Relaxed point defects in PtSbAs (Pca21)

Each is one defect in a periodic cell, named by the atoms that it adds and removes. Nearby atoms may have rearranged, and its site needn't be the most stable one. Unless it was free, the lattice is the bulk crystal's, which may come from another functional.

One Pt vacancy (As16Pt15Sb16, charge +2), relaxed in r2SCAN+rVV10:
47
Lattice="6.2416 -6.2352 -6.2425 6.2416 6.2352 -6.2425 6.2416 -6.2352 6.2425" pbc="T T T"
Pt 12.526 -1.606 -9.373
Pt 9.385 1.624 -9.37
Sb 10.093 -0.855 -8.62
As 13.3 -2.364 -7.116
As 10.249 -3.883 -7.034
As 7.02 -2.352 -6.98
As 10.123 2.336 -7.029
Pt 9.311 -1.646 -6.216
Pt 6.189 1.629 -6.183
Sb 14.867 -5.452 -5.542
Sb 8.645 -5.342 -5.52
Sb 11.76 -0.932 -5.52
Sb 8.618 0.849 -5.47
Sb 5.504 -0.851 -5.448
As 8.577 -8.557 -3.909
As 14.821 -8.59 -3.882
As 11.657 -3.977 -3.949
As 5.446 -3.89 -3.903
As 8.58 -2.336 -3.886
As 5.463 2.343 -3.868
Pt 12.542 -7.877 -3.053
Pt 9.415 -4.612 -3.083
Pt 12.536 -1.647 -3.117
Pt 3.167 1.633 -3.103
Pt 9.429 1.65 -3.092
Pt 6.304 -1.602 -3.035
Sb 10.095 -7.093 -2.362
Sb 6.982 -5.387 -2.382
Sb 10.107 -0.863 -2.384
Sb 3.863 -0.832 -2.364
Sb 13.197 -5.379 -2.347
Sb 7.011 1.001 -2.178
As 10.146 -10.133 -0.778
As 10.141 -3.92 -0.774
As 13.257 -2.337 -0.787
As 6.999 -2.345 -0.747
Pt 12.421 -10.838 0.023
Pt 9.302 -7.875 0.03
Pt 6.166 -4.63 0.006
Pt 9.301 -1.667 0.02
Pt 3.068 -1.612 0.024
Sb 8.601 -5.398 0.747
Sb 11.729 -0.839 0.726
Sb 5.509 -0.831 0.824
As 8.582 -8.562 2.344
As 5.454 -3.903 2.326
Sb 6.994 -5.375 3.868

One Pt vacancy (As16Pt15Sb16, charge -2), loosely relaxed in r2SCAN+rVV10:
47
Lattice="6.2416 -6.2352 -6.2425 6.2416 6.2352 -6.2425 6.2416 -6.2352 6.2425" pbc="T T T"
Pt 12.535 -1.601 -9.372
Pt 9.428 1.619 -9.338
Sb 10.096 -0.849 -8.616
As 13.301 -2.421 -7.134
As 16.358 -3.952 -6.984
As 10.263 -3.843 -7.017
As 7.023 -2.356 -6.999
As 10.131 2.345 -6.994
As 7.016 3.88 -7.005
Pt 9.286 -1.636 -6.208
Sb 14.712 -5.454 -5.513
Sb 8.658 -5.344 -5.533
Sb 5.504 -0.871 -5.474
Sb 11.768 -0.946 -5.523
Sb 8.594 0.841 -5.471
Sb 11.757 -6.895 -5.427
As 11.633 -3.922 -4.005
As 8.601 -8.555 -3.909
As 14.824 -8.584 -3.888
As 5.446 -3.91 -3.895
As 14.829 -2.352 -3.888
As 8.584 -2.343 -3.867
As 5.489 2.331 -3.867
Pt 12.537 -7.893 -3.09
Pt 9.411 -4.61 -3.065
Pt 12.536 -1.66 -3.089
Pt 6.306 -1.628 -3.062
Pt 3.167 1.635 -3.106
Pt 9.438 1.637 -3.117
Sb 10.111 -7.091 -2.378
Sb 6.98 -5.382 -2.364
Sb 13.193 -5.359 -2.397
Sb 10.109 -0.852 -2.376
Sb 3.873 -0.835 -2.368
Sb 7.058 0.956 -2.191
As 10.142 -3.926 -0.766
As 6.973 -2.295 -0.707
Pt 12.427 -10.839 0.022
Pt 9.302 -7.884 0.007
Pt 6.171 -4.617 0.027
Pt 12.417 -4.613 0.039
Pt 9.314 -1.657 0.016
Pt 3.079 -1.628 0.026
Sb 8.606 -5.414 0.736
Sb 11.719 -0.839 0.722
As 5.481 -3.89 2.344
Sb 6.995 -5.386 3.872

One Pt vacancy (As16Pt15Sb16, charge -4), relaxed in r2SCAN+rVV10:
47
Lattice="6.2416 -6.2352 -6.2425 6.2416 6.2352 -6.2425 6.2416 -6.2352 6.2425" pbc="T T T"
Pt 12.533 -1.606 -9.348
Pt 9.427 1.622 -9.347
Sb 10.09 -0.837 -8.631
As 13.282 -2.476 -7.085
As 16.336 -3.937 -6.968
As 10.238 -3.831 -7.022
As 7.003 -2.351 -6.983
As 7.009 3.883 -6.998
Pt 9.284 -1.625 -6.217
Sb 11.786 -6.859 -5.457
Sb 14.723 -5.468 -5.515
Sb 8.668 -5.349 -5.541
Sb 11.78 -0.922 -5.549
Sb 5.505 -0.827 -5.484
Sb 8.602 0.842 -5.479
As 11.658 -3.899 -3.981
As 8.602 -8.58 -3.886
As 5.471 -3.897 -3.884
As 8.59 -2.352 -3.872
As 14.836 -2.361 -3.875
As 5.512 2.314 -3.83
Pt 12.538 -7.881 -3.098
Pt 9.409 -4.607 -3.072
Pt 6.305 -1.628 -3.099
Pt 12.529 -1.644 -3.092
Pt 3.157 1.627 -3.098
Pt 9.419 1.627 -3.112
Sb 10.101 -7.085 -2.387
Sb 6.969 -5.397 -2.379
Sb 13.192 -5.364 -2.41
Sb 3.87 -0.833 -2.373
Sb 10.1 -0.845 -2.385
Sb 7.021 0.838 -2.195
As 10.14 -3.911 -0.757
As 3.88 -3.875 -0.742
As 6.969 -2.304 -0.712
Pt 12.427 -10.845 0.02
Pt 9.31 -7.866 0.009
Pt 6.179 -4.616 0.024
Pt 12.425 -4.608 0.028
Pt 9.331 -1.657 0.014
Pt 3.091 -1.624 0.038
Sb 8.621 -5.417 0.732
Sb 11.736 -0.832 0.731
As 5.477 -3.872 2.345
As 8.594 -2.364 2.363
Sb 6.971 -5.39 3.856

One Pt vacancy (As16Pt15Sb16, charge -1, atomic moments summing to 0.7 μB), loosely relaxed in r2SCAN+rVV10:
47
Lattice="6.2416 -6.2352 -6.2425 6.2416 6.2352 -6.2425 6.2416 -6.2352 6.2425" pbc="T T T"
Pt 12.536 -1.604 -9.368
Pt 9.406 1.618 -9.353
Sb 10.097 -0.849 -8.614
As 13.291 -2.401 -7.12
As 10.262 -3.856 -7.019
As 16.344 -3.943 -6.994
As 7.021 -2.359 -6.992
As 10.127 2.342 -7.005
As 7.024 3.887 -7.004
Pt 9.295 -1.64 -6.209
Sb 14.705 -5.471 -5.532
Sb 8.653 -5.341 -5.525
Sb 5.502 -0.866 -5.47
Sb 11.764 -0.938 -5.515
Sb 8.601 0.837 -5.475
Sb 11.795 -6.945 -5.419
As 11.629 -3.912 -3.979
As 8.601 -8.552 -3.909
As 14.829 -8.587 -3.883
As 5.435 -3.911 -3.901
As 8.585 -2.341 -3.868
As 14.828 -2.35 -3.892
As 5.487 2.331 -3.864
Pt 12.544 -7.886 -3.075
Pt 9.406 -4.607 -3.062
Pt 6.303 -1.63 -3.067
Pt 12.543 -1.649 -3.083
Pt 3.169 1.633 -3.102
Pt 9.449 1.643 -3.126
Sb 10.108 -7.086 -2.375
Sb 6.976 -5.383 -2.37
Sb 13.183 -5.352 -2.38
Sb 10.113 -0.853 -2.378
Sb 3.872 -0.834 -2.374
Sb 7.07 0.941 -2.22
As 10.137 -3.922 -0.764
As 6.989 -2.319 -0.726
Pt 12.413 -10.843 0.022
Pt 9.295 -7.879 0.01
Pt 6.167 -4.62 0.021
Pt 12.421 -4.606 0.046
Pt 9.31 -1.658 0.014
Pt 3.084 -1.613 0.023
Sb 8.603 -5.409 0.741
Sb 11.724 -0.842 0.726
As 5.486 -3.886 2.338
Sb 6.995 -5.378 3.876

One Sb vacancy (As16Pt16Sb15, charge +1), loosely relaxed in r2SCAN+rVV10:
47
Lattice="6.2416 -6.2352 -6.2425 6.2416 6.2352 -6.2425 6.2416 -6.2352 6.2425" pbc="T T T"
Pt 12.534 -1.642 -9.363
Pt 9.431 1.618 -9.338
Sb 10.108 -0.871 -8.597
As 10.139 -3.895 -7.008
As 16.36 -3.931 -7.034
As 13.223 -2.34 -6.991
As 10.142 2.325 -7.038
As 7.025 3.867 -7.017
Pt 12.433 -4.614 -6.222
Pt 9.302 -1.635 -6.162
Sb 8.602 -5.375 -5.492
Sb 14.864 -5.428 -5.502
Sb 5.505 -0.851 -5.505
Sb 8.612 0.883 -5.483
Sb 11.729 -0.834 -5.436
As 14.795 -8.584 -3.875
As 8.565 -8.508 -3.929
As 5.484 -3.892 -3.919
As 11.738 -3.892 -3.895
As 8.623 -2.354 -3.884
As 5.465 2.317 -3.888
Pt 12.525 -7.862 -3.091
Pt 9.44 -4.57 -3.082
Pt 12.575 -1.685 -3.093
Pt 6.363 -1.637 -3.114
Pt 3.161 1.619 -3.095
Pt 9.408 1.745 -3.13
Sb 10.104 -7.071 -2.356
Sb 6.987 -5.395 -2.389
Sb 13.226 -5.399 -2.381
Sb 3.902 -0.845 -2.371
Sb 7.046 0.859 -2.374
As 13.236 -8.598 -0.77
As 10.157 -3.847 -0.783
As 7.024 -2.368 -0.754
Pt 12.415 -10.855 -0.002
Pt 9.293 -7.875 0.029
Pt 6.179 -4.61 0.016
Pt 12.428 -4.613 0.016
Pt 9.276 -1.664 0.043
Pt 3.073 -1.638 0.013
Sb 8.624 -5.38 0.733
Sb 11.699 -0.862 0.665
Sb 5.507 -0.85 0.732
As 8.625 -8.591 2.358
As 5.468 -3.877 2.353
Sb 6.923 -5.434 3.845

One Sb vacancy (As16Pt16Sb15, charge -1, atomic moments summing to 1.4 μB), relaxed in r2SCAN+rVV10:
47
Lattice="6.2416 -6.2352 -6.2425 6.2416 6.2352 -6.2425 6.2416 -6.2352 6.2425" pbc="T T T"
Pt 12.531 -1.637 -9.376
Pt 9.438 1.607 -9.36
Sb 10.102 -0.873 -8.614
As 10.124 -3.898 -7.014
As 16.364 -3.932 -7.049
As 7.014 -2.365 -6.993
As 13.228 -2.336 -7
As 10.129 2.326 -7.032
Pt 12.426 -4.614 -6.234
Pt 9.31 -1.64 -6.184
Sb 8.607 -5.361 -5.476
Sb 14.865 -5.423 -5.525
Sb 5.515 -0.861 -5.489
Sb 8.614 0.849 -5.484
Sb 11.719 -0.842 -5.447
As 14.799 -8.603 -3.859
As 8.57 -8.521 -3.936
As 5.491 -3.887 -3.908
As 11.72 -3.882 -3.901
As 5.466 2.31 -3.876
As 8.816 -2.171 -3.672
Pt 12.524 -7.869 -3.082
Pt 9.426 -4.583 -3.094
Pt 12.58 -1.678 -3.117
Pt 6.339 -1.641 -3.093
Pt 3.144 1.601 -3.091
Pt 9.4 1.727 -3.133
Sb 10.104 -7.059 -2.372
Sb 6.992 -5.391 -2.399
Sb 13.225 -5.395 -2.391
Sb 3.867 -0.869 -2.397
Sb 7.045 0.825 -2.378
As 10.139 -3.834 -0.786
As 7.013 -2.365 -0.755
As 13.249 -2.358 -0.786
Pt 12.415 -10.851 0.004
Pt 9.317 -7.883 0.006
Pt 6.174 -4.616 0.01
Pt 12.423 -4.614 0.017
Pt 3.058 -1.63 0.01
Pt 9.258 -1.661 0.05
Sb 8.63 -5.385 0.724
Sb 5.495 -0.852 0.737
Sb 11.688 -0.857 0.662
As 8.622 -8.614 2.32
As 5.459 -3.886 2.354
Sb 6.908 -5.447 3.852

One Sb vacancy (As16Pt16Sb15, charge -3), loosely relaxed in r2SCAN+rVV10:
47
Lattice="6.2416 -6.2352 -6.2425 6.2416 6.2352 -6.2425 6.2416 -6.2352 6.2425" pbc="T T T"
Pt 12.526 -1.627 -9.367
Pt 9.446 1.595 -9.369
Sb 10.101 -0.869 -8.596
As 10.125 -3.904 -7.02
As 16.365 -3.928 -7.045
As 7.016 -2.365 -6.999
As 13.237 -2.331 -6.991
As 10.12 2.32 -7.027
Pt 12.432 -4.616 -6.227
Pt 9.301 -1.647 -6.186
Sb 8.61 -5.362 -5.484
Sb 14.874 -5.428 -5.535
Sb 5.525 -0.86 -5.499
Sb 8.613 0.834 -5.471
Sb 11.72 -0.836 -5.426
As 14.844 -2.405 -3.962
As 8.566 -8.527 -3.934
As 5.485 -3.892 -3.902
As 11.716 -3.848 -3.899
As 5.46 2.312 -3.859
As 14.799 -8.62 -3.846
As 8.802 -2.166 -3.69
Pt 12.521 -7.867 -3.085
Pt 9.419 -4.583 -3.111
Pt 12.599 -1.652 -3.11
Pt 6.328 -1.645 -3.106
Pt 3.137 1.586 -3.076
Pt 9.402 1.709 -3.122
Sb 10.099 -7.046 -2.389
Sb 6.996 -5.391 -2.397
Sb 13.221 -5.388 -2.401
Sb 3.855 -0.902 -2.423
Sb 7.048 0.807 -2.38
As 10.147 -3.794 -0.799
As 7.031 -2.352 -0.758
As 13.232 -2.351 -0.776
Pt 12.418 -10.851 0.007
Pt 9.343 -7.877 -0.013
Pt 6.18 -4.606 0.011
Pt 12.423 -4.612 0.022
Pt 3.052 -1.633 0.01
Pt 9.269 -1.661 0.09
Sb 8.644 -5.372 0.716
Sb 5.493 -0.856 0.728
Sb 11.684 -0.851 0.676
As 5.46 -3.893 2.362
Sb 6.899 -5.456 3.859

One Sb vacancy (As16Pt16Sb15, charge -2, atomic moments summing to 0.7 μB), loosely relaxed in r2SCAN+rVV10:
47
Lattice="6.2416 -6.2352 -6.2425 6.2416 6.2352 -6.2425 6.2416 -6.2352 6.2425" pbc="T T T"
Pt 12.528 -1.624 -9.371
Pt 9.434 1.61 -9.368
Sb 10.099 -0.862 -8.609
As 10.119 -3.905 -7.012
As 16.36 -3.931 -7.047
As 7.012 -2.369 -7.001
As 13.227 -2.332 -6.994
As 10.119 2.322 -7.024
Pt 12.427 -4.616 -6.233
Pt 9.301 -1.653 -6.191
Sb 8.602 -5.365 -5.479
Sb 14.867 -5.429 -5.528
Sb 5.518 -0.863 -5.499
Sb 8.614 0.833 -5.477
Sb 11.711 -0.841 -5.438
As 14.799 -8.61 -3.858
As 8.567 -8.525 -3.928
As 5.486 -3.89 -3.908
As 11.719 -3.876 -3.898
As 5.47 2.315 -3.868
As 8.822 -2.168 -3.678
Pt 12.528 -7.868 -3.084
Pt 9.426 -4.59 -3.107
Pt 12.578 -1.67 -3.108
Pt 6.33 -1.649 -3.108
Pt 3.148 1.599 -3.087
Pt 9.403 1.714 -3.128
Sb 10.106 -7.057 -2.38
Sb 6.993 -5.385 -2.398
Sb 13.224 -5.395 -2.391
Sb 3.873 -0.873 -2.399
Sb 7.047 0.813 -2.379
As 10.148 -3.814 -0.801
As 7.025 -2.361 -0.759
As 13.239 -2.356 -0.775
Pt 12.416 -10.852 0.002
Pt 9.32 -7.878 -0.002
Pt 6.176 -4.611 0.011
Pt 12.427 -4.613 0.021
Pt 3.052 -1.627 0.014
Pt 9.268 -1.662 0.064
Sb 8.638 -5.373 0.716
Sb 5.495 -0.857 0.731
Sb 11.686 -0.85 0.67
As 8.618 -8.607 2.316
As 5.461 -3.891 2.36
Sb 6.916 -5.447 3.85

One interstitial Pt atom (As16Pt17Sb16, charge +2), loosely relaxed in r2SCAN+rVV10:
49
Lattice="6.2416 -6.2352 -6.2425 6.2416 6.2352 -6.2425 6.2416 -6.2352 6.2425" pbc="T T T"
Pt 9.378 1.633 -9.375
Pt 12.507 -1.61 -9.34
Sb 10.069 -0.83 -8.627
As 16.33 -3.893 -6.975
As 10.121 -3.828 -7.029
As 13.264 -2.264 -7.036
As 10.061 2.27 -7.045
As 7 -2.33 -6.928
Pt 12.431 -4.43 -6.255
Pt 9.292 -1.597 -6.215
Sb 8.643 -5.37 -5.521
Sb 14.779 -5.386 -5.509
Sb 11.72 -0.83 -5.485
Sb 8.57 0.846 -5.463
Pt 11.069 -5.992 -4.519
As 14.823 -8.586 -3.881
As 5.424 -3.87 -3.897
As 8.577 -2.291 -3.908
As 5.449 2.365 -3.899
As 8.523 3.869 -3.874
As 11.773 -3.77 -3.847
Pt 6.262 -1.599 -3.129
Pt 12.534 -1.543 -3.067
Pt 9.362 1.631 -3.064
Pt 3.177 1.652 -3.095
Pt 12.552 -7.939 -2.979
Pt 9.319 -4.507 -3.038
Sb 10.053 -7.127 -2.351
Sb 6.938 -5.382 -2.396
Sb 13.207 -5.391 -2.375
Sb 3.846 -0.831 -2.351
Sb 10.09 -0.807 -2.357
Sb 6.933 0.872 -2.348
As 7.279 -2.534 -1.04
As 10.138 -3.875 -0.752
As 13.195 -2.31 -0.753
Pt 12.394 -10.819 0.042
Pt 6.148 -4.647 0.017
Pt 12.404 -4.59 0.024
Pt 3.005 -1.699 0.007
Pt 9.32 -1.609 0.04
Pt 9.276 -7.843 0.059
Sb 5.56 -1.816 0.637
Sb 11.7 -7.041 0.762
Sb 8.604 -5.37 0.756
Sb 11.706 -0.797 0.772
As 8.576 -8.548 2.38
As 5.407 -3.961 2.458
Sb 7.019 -5.364 3.924

One interstitial Pt atom (As16Pt17Sb16, charge +4), loosely relaxed in r2SCAN+rVV10:
49
Lattice="6.2416 -6.2352 -6.2425 6.2416 6.2352 -6.2425 6.2416 -6.2352 6.2425" pbc="T T T"
Pt 12.507 -1.676 -9.365
Pt 9.44 1.625 -9.325
Sb 10.08 -0.894 -8.661
As 10.243 -3.82 -7.342
As 16.359 -3.908 -7.004
As 13.244 -2.329 -7.021
As 7.019 3.898 -6.995
Pt 9.215 -1.443 -6.273
Pt 12.459 -4.593 -6.219
Sb 14.865 -5.405 -5.476
Sb 11.719 -0.813 -5.495
Sb 8.603 0.957 -5.483
Sb 8.451 -5.537 -5.362
Pt 10.136 -3.62 -5.031
As 8.548 -2.093 -3.957
As 5.488 -3.894 -3.883
As 5.467 2.32 -3.93
As 8.548 3.885 -3.918
As 12.11 -3.841 -3.795
Pt 12.508 -7.885 -3.096
Pt 6.279 -1.624 -3.078
Pt 12.612 -1.581 -3.062
Pt 9.422 1.641 -3.079
Pt 9.296 -4.827 -2.875
Sb 3.866 -0.836 -2.358
Sb 6.983 0.853 -2.379
Sb 10.074 -7.223 -2.303
Sb 6.872 -5.475 -2.329
Sb 13.3 -5.51 -2.268
Sb 10.161 -0.823 -2.331
As 13.207 -8.559 -0.759
As 3.91 -3.874 -0.798
As 7.004 -2.343 -0.778
As 10.136 -3.939 -0.746
Pt 12.389 -10.827 0.033
Pt 6.151 -4.582 0.036
Pt 12.42 -4.602 0.03
Pt 3.065 -1.646 0.019
Pt 9.278 -1.646 0.002
Pt 9.275 -7.889 0.065
Sb 8.569 -5.412 0.733
Sb 11.702 -0.854 0.736
Sb 5.491 -0.845 0.749
Sb 11.699 -7.074 0.772
As 5.444 -3.892 2.35
As 8.534 -2.364 2.303
As 8.623 -8.565 2.363
Pt 9.39 -4.619 3.06
Sb 6.974 -5.347 3.878

One interstitial Pt atom (As16Pt17Sb16, charge -2), loosely relaxed in r2SCAN+rVV10:
49
Lattice="6.2416 -6.2352 -6.2425 6.2416 6.2352 -6.2425 6.2416 -6.2352 6.2425" pbc="T T T"
Pt 12.545 -1.66 -9.314
Pt 9.459 1.589 -9.318
Sb 10.114 -0.896 -8.614
As 10.139 -3.901 -7.024
As 16.377 -3.905 -6.971
As 13.263 -2.347 -6.978
As 10.131 2.312 -6.993
As 7.039 -2.389 -6.909
Pt 12.484 -4.62 -6.369
Pt 6.201 -4.625 -6.195
Pt 9.331 -1.635 -6.195
Pt 6.207 1.61 -6.152
Sb 8.634 -5.443 -5.487
Sb 14.842 -5.407 -5.49
Sb 5.501 -0.852 -5.474
Sb 11.775 -0.786 -5.474
Sb 8.656 0.819 -5.46
Sb 5.499 5.391 -5.47
As 11.315 -3.356 -4.16
Pt 11.663 -5.594 -3.899
As 5.461 -3.893 -3.89
As 8.56 -2.365 -3.871
As 14.781 -2.421 -3.885
As 5.452 2.351 -3.871
As 8.59 3.865 -3.892
Pt 6.292 -1.649 -3.103
Pt 3.17 1.615 -3.092
Pt 9.443 1.628 -3.087
Pt 12.612 -8.004 -2.954
Pt 9.254 -4.62 -3.02
Pt 12.561 -1.561 -3.026
Sb 6.993 0.814 -2.452
Sb 10.1 -7.119 -2.371
Sb 6.906 -5.43 -2.361
Sb 3.824 -0.876 -2.433
Sb 10.084 -0.832 -2.357
Sb 13.411 -5.503 -2.171
As 10.153 -3.889 -0.754
As 7.095 -2.429 -0.8
As 13.205 -2.372 -0.746
Pt 9.318 -7.88 0.043
Pt 6.187 -4.612 0.033
Pt 3.021 -1.695 -0.038
Pt 9.32 -1.637 0.052
Sb 5.451 -0.949 0.477
Sb 8.638 -5.4 0.742
As 5.482 -3.875 2.372
As 8.601 -2.389 2.373
Sb 6.997 -5.368 3.893

One interstitial Pt atom (As16Pt17Sb16, charge -1, atomic moments summing to 0.7 μB), loosely relaxed in r2SCAN+rVV10:
49
Lattice="6.2416 -6.2352 -6.2425 6.2416 6.2352 -6.2425 6.2416 -6.2352 6.2425" pbc="T T T"
Pt 12.546 -1.664 -9.327
Pt 9.453 1.605 -9.328
Sb 10.118 -0.889 -8.617
As 10.123 -3.903 -7.018
As 16.368 -3.904 -6.975
As 13.252 -2.35 -6.992
As 10.126 2.318 -6.995
As 7.026 -2.391 -6.925
Pt 12.469 -4.614 -6.355
Pt 9.317 -1.636 -6.198
Pt 6.193 1.616 -6.163
Sb 8.611 -5.433 -5.488
Sb 14.841 -5.405 -5.493
Sb 5.493 -0.857 -5.477
Sb 11.767 -0.788 -5.489
Sb 8.649 0.825 -5.458
Sb 5.496 5.385 -5.477
As 11.344 -3.356 -4.164
Pt 11.66 -5.588 -3.883
As 5.472 -3.901 -3.882
As 14.804 -2.397 -3.872
As 8.576 -2.345 -3.867
As 5.464 2.339 -3.866
As 8.594 3.869 -3.889
Pt 6.292 -1.65 -3.106
Pt 3.172 1.617 -3.092
Pt 9.441 1.633 -3.089
Pt 12.605 -8.015 -2.985
Pt 9.26 -4.603 -3.022
Pt 12.575 -1.559 -3.037
Sb 10.093 -7.118 -2.361
Sb 6.914 -5.439 -2.361
Sb 3.836 -0.865 -2.412
Sb 10.1 -0.818 -2.355
Sb 6.998 0.81 -2.437
Sb 13.42 -5.528 -2.164
As 7.099 -2.439 -0.817
As 10.134 -3.892 -0.743
As 13.211 -2.369 -0.745
Pt 12.425 -10.859 0.048
Pt 9.304 -7.883 0.043
Pt 6.186 -4.614 0.025
Pt 3.027 -1.689 -0.017
Pt 9.318 -1.636 0.041
Sb 5.478 -0.99 0.515
Sb 8.631 -5.405 0.748
As 5.484 -3.894 2.366
As 8.613 -2.387 2.364
Sb 7.001 -5.369 3.901

One interstitial Sb atom (As16Pt16Sb17, charge +1), loosely relaxed in r2SCAN+rVV10:
49
Lattice="6.2416 -6.2352 -6.2425 6.2416 6.2352 -6.2425 6.2416 -6.2352 6.2425" pbc="T T T"
Pt 12.589 -1.627 -9.327
Pt 9.423 1.679 -9.339
Sb 10.168 -0.758 -8.646
As 10.177 -3.838 -7.025
As 13.26 -2.312 -6.972
As 7.063 3.896 -6.982
Pt 9.332 -1.572 -6.321
Pt 6.228 -4.57 -6.203
Pt 12.461 -4.554 -6.211
Pt 6.261 1.653 -6.187
Sb 11.735 -6.973 -5.491
Sb 8.706 -5.439 -5.499
Sb 14.899 -5.358 -5.487
Sb 8.676 0.844 -5.467
Sb 11.708 -0.838 -5.443
Sb 5.55 5.434 -5.448
As 7.948 -2.838 -4.794
As 8.604 -8.554 -3.898
As 11.746 -3.827 -3.865
As 5.541 2.371 -3.861
As 14.874 -8.539 -3.837
As 5.442 -3.894 -3.827
Pt 12.536 -7.824 -3.164
Pt 6.254 -1.599 -3.104
Pt 12.656 -1.616 -3.086
Pt 3.256 1.697 -3.105
Pt 9.452 1.747 -3.115
Pt 9.486 -4.649 -3.016
Sb 8.838 -2.172 -2.508
Sb 10.113 -7.089 -2.375
Sb 13.256 -5.364 -2.389
Sb 3.887 -0.788 -2.361
Sb 7.049 0.871 -2.362
Sb 7.005 -5.434 -2.339
Sb 10.651 -0.286 -2.059
As 13.223 -8.499 -0.902
As 3.894 -3.885 -0.751
As 10.152 -10.036 -0.73
As 10.219 -3.928 -0.62
As 6.933 -2.405 -0.634
Pt 9.322 -7.841 0.047
Pt 3.112 -1.643 0.033
Pt 6.178 -4.63 0.055
Pt 9.337 -1.639 0.122
Sb 11.739 -7.019 0.711
Sb 8.61 -5.405 0.777
As 8.656 -8.554 2.367
As 5.527 -3.855 2.366
Sb 7.137 -5.326 3.884

One interstitial Sb atom (As16Pt16Sb17, charge +3), loosely relaxed in r2SCAN+rVV10:
49
Lattice="6.2416 -6.2352 -6.2425 6.2416 6.2352 -6.2425 6.2416 -6.2352 6.2425" pbc="T T T"
As 14.741 -2.407 -9.96
Pt 12.469 -1.723 -9.271
Sb 10.058 -0.888 -8.568
As 16.322 -4.011 -6.961
As 10.103 -3.944 -6.973
As 13.199 -2.451 -6.947
As 6.99 3.737 -6.947
Pt 12.374 -4.687 -6.172
Pt 9.251 -1.728 -6.21
Sb 9.83 2.012 -5.619
Sb 8.613 -5.475 -5.456
Sb 14.802 -5.526 -5.492
Sb 5.5 5.274 -5.46
Sb 11.694 -0.964 -5.441
As 8.097 0.277 -5.187
As 5.476 -4.049 -3.982
As 14.779 -2.453 -3.857
As 14.824 -8.634 -3.82
As 11.703 -4.007 -3.807
Sb 8.533 -2.499 -3.803
As 5.395 2.282 -3.837
Pt 15.612 -4.726 -3.161
Pt 3.108 1.593 -3.054
Pt 12.533 -7.925 -3.027
Pt 9.428 -4.787 -3.011
Pt 12.502 -1.76 -3.041
Pt 6.169 -1.71 -3.009
Pt 9.332 1.51 -2.998
Sb 6.977 -5.533 -2.351
Sb 10.113 -7.196 -2.297
Sb 13.241 -5.474 -2.3
Sb 10.117 -0.904 -2.252
Sb 3.717 -0.834 -2.329
Sb 6.872 0.74 -2.328
As 4.554 -3.44 -1.634
As 13.21 -8.694 -0.729
As 10.12 -3.998 -0.713
As 7.053 -2.419 -0.647
Pt 12.419 -10.964 -0.012
Pt 9.235 -7.989 0.065
Pt 6.221 -4.722 0.083
Pt 12.371 -4.737 0.105
Pt 3.007 -1.696 0.13
Pt 9.315 -1.733 0.101
Sb 11.644 -7.231 0.8
Sb 8.621 -5.499 0.794
Sb 5.49 -0.896 0.821
As 5.549 -3.928 2.503
Sb 6.98 -5.567 3.904

One interstitial Sb atom (As16Pt16Sb17, charge +5), loosely relaxed in r2SCAN+rVV10:
49
Lattice="6.2416 -6.2352 -6.2425 6.2416 6.2352 -6.2425 6.2416 -6.2352 6.2425" pbc="T T T"
As 14.772 -2.334 -9.959
Pt 9.432 1.556 -9.382
Pt 12.495 -1.707 -9.274
Sb 10.085 -0.905 -8.572
As 10.16 -3.993 -7.001
As 16.358 -4.011 -6.947
As 13.182 -2.405 -6.943
Pt 9.276 -1.792 -6.23
Pt 6.191 1.568 -6.177
Pt 12.394 -4.676 -6.142
Sb 8.828 1.994 -5.656
Sb 8.629 -5.467 -5.455
Sb 14.825 -5.506 -5.458
Sb 11.651 -0.874 -5.455
Sb 5.486 5.313 -5.424
As 7.862 -0.238 -4.82
As 5.502 -3.998 -3.915
As 14.797 -2.428 -3.884
As 5.425 2.274 -3.86
As 11.749 -4.009 -3.824
Sb 8.665 -2.594 -3.768
Pt 12.567 -7.964 -3.08
Pt 6.263 -1.699 -3.064
Pt 12.541 -1.699 -3.102
Pt 3.171 1.561 -3.066
Pt 9.504 -4.838 -2.991
Pt 9.429 1.598 -3.04
Sb 3.839 -0.894 -2.382
Sb 10.194 -7.221 -2.293
Sb 7.021 -5.506 -2.328
Sb 13.288 -5.489 -2.319
Sb 10.182 -0.853 -2.273
Sb 6.965 0.845 -2.277
As 4.308 -3.674 -1.161
As 13.233 -8.699 -0.785
As 13.219 -2.344 -0.794
As 10.14 -4.011 -0.703
As 7.069 -2.374 -0.735
Pt 12.43 -10.932 0.04
Pt 9.225 -7.998 0.042
Pt 6.237 -4.657 0.038
Pt 3.064 -1.643 0.043
Pt 9.339 -1.722 0.071
Sb 11.6 -7.222 0.715
Sb 8.592 -5.496 0.803
Sb 5.51 -0.909 0.798
As 5.487 -3.965 2.362
As 8.599 -2.415 2.38
Sb 6.998 -5.46 3.89
